Relaxed structures: Fm-3m K2O(111) on Fm-3m K2PdCl6(111)

7 cells of K2O(111) on 3 of K2PdCl6(111), with [2-31] along [1-21]; the film is strained by −0.5% and −0.5% in the plane and +0.8% along its normal. The learned potential PET-MAD placed the film on the substrate, for up to three pairs of terminations. DFT then relaxed up to 6 Å on each side of the interface, with the rest of the substrate held and the rest of the film rigid, and the same atoms of each slab alone.

The interface (72 Cl, 94 K, 35 O and 12 Pd atoms), relaxed in r2SCAN+rVV10:
213
Lattice="0 11.7823 0 -10.2037 -5.8911 0 0 0 53.76" pbc="T T F"
Cl -6.8 -1.905 7.321
Cl -8.45 0.95 7.324
Cl -5.149 0.952 7.322
Cl -1.647 0.95 7.324
Cl -10.201 3.986 7.321
Cl -3.398 3.986 7.321
Cl -8.55 6.844 7.322
Cl -5.048 6.841 7.324
Cl -1.747 6.844 7.322
K -10.198 -1.968 7.527
K -6.796 3.923 7.527
K -3.395 9.814 7.527
Pd -6.796 -0.002 8.648
Pd -10.197 5.889 8.648
Pd -3.395 5.889 8.648
Cl -10.201 -4.013 10.017
Cl -8.425 -0.945 10.015
Cl -5.167 -0.942 10.018
Cl -6.8 1.878 10.017
Cl -8.569 4.949 10.018
Cl -5.024 4.946 10.015
Cl -1.766 4.949 10.018
Cl -3.399 7.77 10.017
Cl -1.622 10.837 10.015
K -10.198 1.963 10.1
K -3.396 1.963 10.1
K -6.797 7.854 10.1
Cl -8.444 -2.98 12.93
Cl -5.161 -2.98 12.93
K -6.803 0 12.882
K 0 0 12.882
Cl -3.401 0.068 12.93
Cl -8.562 2.911 12.93
Cl -5.043 2.911 12.93
Cl -1.76 2.912 12.93
K -3.401 5.891 12.882
Cl -6.803 5.959 12.93
Cl 0 5.959 12.93
Cl -1.642 8.803 12.93
Pd -6.803 -3.927 14.271
Pd -3.401 1.964 14.271
Pd 0 7.855 14.271
Cl -8.444 -4.875 15.611
Cl -6.803 -2.032 15.611
Cl -8.562 1.016 15.611
Cl -5.043 1.016 15.611
Cl -1.76 1.016 15.611
Cl -3.401 3.859 15.611
Cl -5.161 6.907 15.611
Cl -1.642 6.907 15.611
Cl 0 9.75 15.611
K -3.401 -1.964 15.659
K -6.803 3.927 15.659
K 0 3.927 15.659
K -6.803 -3.927 18.436
K -3.401 1.964 18.436
K 0 7.855 18.436
Cl -8.562 -1.016 18.485
Cl -5.043 -1.016 18.485
Cl -1.76 -1.016 18.485
Cl -6.803 2.032 18.485
Cl 0 2.032 18.485
Cl -8.444 4.875 18.485
Cl -5.161 4.875 18.485
Cl -1.642 4.875 18.485
Cl -3.401 7.923 18.485
Pd -3.401 -1.964 19.825
Pd -6.803 3.927 19.825
Pd 0 3.927 19.825
Cl -8.562 -2.912 21.165
Cl -5.043 -2.912 21.165
Cl -3.401 -0.068 21.165
K -6.803 0 21.214
K 0 0 21.214
Cl -8.444 2.98 21.165
Cl -5.161 2.98 21.165
Cl -1.642 2.98 21.165
Cl -6.803 5.823 21.165
Cl 0 5.823 21.165
K -3.401 5.891 21.214
Cl -1.76 8.871 21.165
K -3.403 -1.965 23.809
K -6.796 3.93 23.895
K -0.012 3.939 23.882
Cl -6.988 -1.799 24.003
Cl -5.145 0.927 24.044
Cl -1.48 1.055 23.994
Cl -1.748 6.674 23.992
Cl -5.038 6.859 24.049
Cl -0.025 9.885 24.04
Cl -3.569 3.964 24.237
Cl -8.432 6.697 24.245
Cl -8.385 1.146 24.269
Pd -6.754 0.04 25.519
Pd -10.196 5.835 25.507
Pd -3.45 5.918 25.508
K -6.718 -3.746 26.311
K -3.282 1.807 26.303
K -0.215 7.856 26.315
Cl -5.044 -1.126 26.647
Cl -1.85 -0.955 26.65
Cl -3.319 7.972 26.659
Cl -10.134 -4.042 27.005
Cl -8.431 -0.847 27.026
Cl -1.821 4.914 26.99
Cl -6.437 1.906 27.136
Cl -8.717 4.638 27.121
Cl -5.219 5.221 27.131
K -6.247 -0.45 29.263
K -0.639 -0.254 29.256
K -3.279 6.558 29.255
K -10.2 -1.974 29.433
K -8.596 2.398 29.477
K -4.565 3.107 29.491
K -7.196 6.231 29.482
K -3.387 9.804 30.224
O -4.091 0.629 30.701
O -5.292 7.895 30.695
O -0.778 9.113 30.692
O -2.447 4.632 30.847
O -9.584 -4.47 30.851
O -8.336 -0.202 30.851
O -6.787 3.916 30.913
K -7.641 -2.795 31.392
K -1.968 2.113 31.413
K -0.553 6.535 31.404
K -6.37 1.436 31.73
K -9.149 4.792 31.729
K -4.847 5.525 31.731
K -3.838 0.379 33.316
K -5.2 8.249 33.313
K -1.127 9.023 33.313
K -9.682 -4.417 33.441
K -8.325 -0.318 33.44
K -2.353 4.706 33.439
K -6.786 3.921 33.547
O -7.742 -2.797 34.422
O -1.922 2.215 34.421
O -0.494 6.451 34.42
O -6.305 1.393 34.451
O -9.217 4.766 34.451
O -4.838 5.602 34.45
O -3.386 9.811 34.532
K -10.188 -1.971 35.304
K -5.816 -1.129 35.304
K -1.442 -0.288 35.304
K -8.731 2.237 35.304
K -4.358 3.079 35.304
K -7.273 6.445 35.304
K -2.9 7.287 35.304
K -7.759 -2.812 37.145
K -6.301 1.396 37.145
K -1.928 2.237 37.145
K -9.217 4.762 37.145
K -4.844 5.604 37.145
K -0.471 6.445 37.145
K -3.386 9.812 37.145
O -10.188 -1.971 38.066
O -5.816 -1.129 38.066
O -1.442 -0.288 38.066
O -8.731 2.237 38.066
O -4.358 3.079 38.066
O -7.273 6.445 38.066
O -2.9 7.287 38.066
K -9.703 -4.495 38.987
K -8.245 -0.288 38.987
K -3.872 0.554 38.987
K -6.787 3.92 38.987
K -2.414 4.762 38.987
K -5.33 8.128 38.987
K -0.957 8.97 38.987
K -10.188 -1.971 40.828
K -5.816 -1.129 40.828
K -1.442 -0.288 40.828
K -8.731 2.237 40.828
K -4.358 3.079 40.828
K -7.273 6.445 40.828
K -2.9 7.287 40.828
O -9.701 -4.5 41.728
O -8.244 -0.292 41.728
O -3.871 0.55 41.728
O -6.786 3.916 41.728
O -2.413 4.758 41.728
O -5.328 8.124 41.728
O -0.955 8.966 41.728
K -7.755 -2.811 42.653
K -6.298 1.397 42.653
K -1.925 2.238 42.653
K -9.213 4.763 42.653
K -4.84 5.605 42.653
K -0.467 6.446 42.653
K -3.382 9.813 42.653
K -9.701 -4.499 44.483
K -8.244 -0.291 44.483
K -3.871 0.551 44.483
K -6.786 3.917 44.483
K -2.413 4.759 44.483
K -5.328 8.125 44.483
K -0.955 8.967 44.483
O -7.755 -2.815 45.398
O -6.297 1.393 45.398
O -1.924 2.234 45.398
O -9.213 4.759 45.398
O -4.84 5.601 45.398
O -0.467 6.442 45.398
O -3.382 9.809 45.398
K -10.183 -1.973 46.453
K -5.81 -1.132 46.453
K -1.437 -0.29 46.453
K -8.725 2.235 46.453
K -4.352 3.076 46.453
K -7.267 6.443 46.453
K -2.894 7.284 46.453

The strained slab of Fm-3m K2O(111) alone (70 K and 35 O atoms), relaxed in r2SCAN+rVV10:
105
Lattice="0 11.7823 0 -10.2037 -5.8911 0 0 0 30.24" pbc="T T F"
K -10.187 -1.971 6.779
K -5.814 -1.129 6.779
K -1.441 -0.288 6.779
K -8.729 2.237 6.779
K -4.356 3.079 6.779
K -7.272 6.445 6.779
K -2.898 7.287 6.779
O -9.7 -4.494 7.777
O -8.243 -0.286 7.777
O -3.87 0.555 7.777
O -6.785 3.922 7.777
O -2.412 4.763 7.777
O -5.327 8.13 7.777
O -0.955 8.971 7.777
K -7.758 -2.811 8.691
K -6.3 1.397 8.691
K -1.927 2.239 8.691
K -9.216 4.763 8.691
K -4.843 5.605 8.691
K -0.47 6.447 8.691
K -3.385 9.813 8.691
K -9.702 -4.492 10.521
K -8.244 -0.284 10.521
K -3.871 0.558 10.521
K -6.786 3.924 10.521
K -2.413 4.766 10.521
K -5.329 8.132 10.521
K -0.956 8.974 10.521
O -7.758 -2.808 11.438
O -6.3 1.4 11.438
O -1.927 2.242 11.438
O -9.215 4.767 11.438
O -4.842 5.608 11.438
O -0.469 6.45 11.438
O -3.384 9.816 11.438
K -10.187 -1.965 12.359
K -5.814 -1.123 12.359
K -1.441 -0.282 12.359
K -8.729 2.243 12.359
K -4.356 3.085 12.359
K -7.272 6.451 12.359
K -2.899 7.293 12.359
K -7.758 -2.806 14.2
K -6.3 1.402 14.2
K -1.927 2.243 14.2
K -9.215 4.768 14.2
K -4.842 5.61 14.2
K -0.469 6.451 14.2
K -3.385 9.818 14.2
O -10.187 -1.965 15.121
O -5.814 -1.123 15.121
O -1.441 -0.282 15.121
O -8.729 2.243 15.121
O -4.356 3.085 15.121
O -7.272 6.451 15.121
O -2.899 7.293 15.121
K -9.701 -4.489 16.042
K -8.244 -0.282 16.042
K -3.871 0.56 16.042
K -6.786 3.926 16.042
K -2.413 4.768 16.042
K -5.328 8.134 16.042
K -0.955 8.976 16.042
K -10.187 -1.965 17.883
K -5.814 -1.123 17.883
K -1.441 -0.282 17.883
K -8.729 2.243 17.883
K -4.356 3.085 17.883
K -7.272 6.451 17.883
K -2.899 7.293 17.883
O -9.7 -4.494 18.784
O -8.242 -0.286 18.784
O -3.869 0.556 18.784
O -6.785 3.922 18.784
O -2.412 4.764 18.784
O -5.327 8.13 18.784
O -0.954 8.972 18.784
K -7.754 -2.805 19.708
K -6.296 1.403 19.708
K -1.923 2.244 19.708
K -9.212 4.769 19.708
K -4.839 5.611 19.708
K -0.466 6.452 19.708
K -3.381 9.819 19.708
K -9.7 -4.493 21.538
K -8.242 -0.285 21.538
K -3.869 0.557 21.538
K -6.785 3.923 21.538
K -2.412 4.765 21.538
K -5.327 8.131 21.538
K -0.954 8.973 21.538
O -7.754 -2.809 22.453
O -6.296 1.399 22.453
O -1.923 2.24 22.453
O -9.211 4.765 22.453
O -4.838 5.607 22.453
O -0.465 6.448 22.453
O -3.381 9.815 22.453
K -10.182 -1.967 23.509
K -5.809 -1.126 23.509
K -1.435 -0.284 23.509
K -8.724 2.241 23.509
K -4.351 3.082 23.509
K -7.266 6.449 23.509
K -2.893 7.29 23.509
